Relaxed point defects in NiCu7 (Fm-3m)

Each is one defect in a periodic cell, named by the atoms that it adds and removes. Nearby atoms may have rearranged, and its site needn't be the most stable one. Unless it was free, the lattice is the bulk crystal's, which may come from another functional.

One Ni vacancy (Cu56Ni7), relaxed in r2SCAN:
63
Lattice="7.1194 0 -7.1194 -7.1194 -7.1194 0 0 7.1194 -7.1194" pbc="T T T"
Cu -1.778 -1.778 -10.681
Cu 1.778 -1.778 -10.681
Cu 0 0 -10.687
Cu -1.778 1.778 -10.681
Cu 1.778 1.778 -10.681
Cu 3.56 3.56 -10.679
Cu -1.778 -3.562 -8.897
Cu 1.778 -3.562 -8.897
Cu -3.562 -1.778 -8.897
Cu 0 -1.778 -8.897
Cu 3.562 -1.778 -8.897
Cu -1.778 0 -8.897
Cu 1.778 0 -8.897
Cu -3.562 1.778 -8.897
Cu 0 1.778 -8.897
Cu 3.562 1.778 -8.897
Cu -1.778 3.562 -8.897
Cu 1.778 3.562 -8.897
Cu 0 -3.567 -7.119
Cu -1.778 -1.778 -7.119
Cu 1.778 -1.778 -7.119
Cu -3.567 0 -7.119
Ni 0 0 -7.119
Cu 3.567 0 -7.119
Cu -1.778 1.778 -7.119
Cu 1.778 1.778 -7.119
Cu 5.347 1.773 -7.119
Cu 0 3.567 -7.119
Ni 3.56 3.56 -7.119
Cu 1.773 5.347 -7.119
Cu 0 -5.347 -5.347
Cu -1.778 -3.562 -5.341
Cu 1.778 -3.562 -5.341
Cu -3.562 -1.778 -5.341
Cu 0 -1.778 -5.342
Cu 3.562 -1.778 -5.341
Cu -5.347 0 -5.347
Cu -1.778 0 -5.342
Cu 1.778 0 -5.342
Cu 5.347 0 -5.347
Cu -3.562 1.778 -5.341
Cu 0 1.778 -5.342
Cu 3.562 1.778 -5.341
Cu -1.778 3.562 -5.341
Cu 1.778 3.562 -5.341
Cu 0 5.347 -5.347
Cu -3.56 -3.56 -3.56
Ni 0 -3.56 -3.56
Cu -1.778 -1.778 -3.558
Cu 1.778 -1.778 -3.558
Ni -3.56 0 -3.56
Cu 0 0 -3.552
Ni 3.56 0 -3.56
Cu -1.778 1.778 -3.558
Cu 1.778 1.778 -3.558
Ni 0 3.56 -3.56
Cu 0 -1.773 -1.773
Cu -1.773 0 -1.773
Cu 1.773 0 -1.773
Cu 0 1.773 -1.773
Cu -5.347 -5.347 0
Ni -3.56 -3.56 0
Cu -1.773 -1.773 0

One Cu vacancy (Cu55Ni8), relaxed in r2SCAN:
63
Lattice="7.1194 0 -7.1194 -7.1194 -7.1194 0 0 7.1194 -7.1194" pbc="T T T"
Cu 1.783 1.783 -14.234
Ni 3.56 3.56 -14.231
Cu 5.337 5.337 -14.234
Cu 1.783 0.005 -12.456
Cu 0.005 1.783 -12.456
Cu 7.115 5.337 -12.456
Cu 5.337 7.115 -12.456
Cu 3.56 1.799 -12.44
Cu 1.799 3.56 -12.44
Cu 5.32 3.56 -12.44
Cu 3.56 5.32 -12.44
Cu 0 0 -10.679
Ni 3.56 0.008 -10.679
Cu 1.799 1.799 -10.679
Cu 5.32 1.799 -10.679
Ni 0.008 3.56 -10.679
Ni 7.111 3.56 -10.679
Cu 1.799 5.32 -10.679
Cu 5.32 5.32 -10.679
Ni 3.56 7.111 -10.679
Cu -0.005 -1.783 -8.902
Cu -1.783 -0.005 -8.902
Cu 1.783 0.005 -8.902
Cu 5.337 0.005 -8.902
Cu 0.005 1.783 -8.902
Cu 3.56 1.799 -8.918
Cu 7.115 1.783 -8.902
Cu 1.799 3.56 -8.918
Cu 5.32 3.56 -8.918
Cu 0.005 5.337 -8.902
Cu 3.56 5.32 -8.918
Cu 1.783 7.115 -8.902
Cu 0 -3.56 -7.119
Cu -1.783 -1.783 -7.124
Cu 1.783 -1.783 -7.115
Cu -3.56 0 -7.119
Ni 0 0 -7.119
Cu 3.56 0 -7.119
Cu -1.783 1.783 -7.115
Cu 1.783 1.783 -7.124
Cu 5.337 1.783 -7.124
Cu 0 3.56 -7.119
Ni 3.56 3.56 -7.127
Cu 1.783 5.337 -7.124
Cu -1.78 -3.56 -5.339
Cu -3.56 -1.78 -5.339
Cu 0.005 -1.783 -5.337
Cu -1.783 0.005 -5.337
Cu 1.783 -0.005 -5.337
Cu -0.005 1.783 -5.337
Cu 3.56 1.78 -5.339
Cu 1.78 3.56 -5.339
Cu -1.78 -5.339 -3.56
Cu -3.56 -3.56 -3.56
Cu -5.339 -1.78 -3.56
Cu -1.78 -1.78 -3.56
Cu 0 0 -3.56
Cu 1.78 1.78 -3.56
Cu -3.56 -5.339 -1.78
Cu -5.339 -3.56 -1.78
Cu -1.78 -3.56 -1.78
Cu -3.56 -1.78 -1.78
Ni 0 0 0
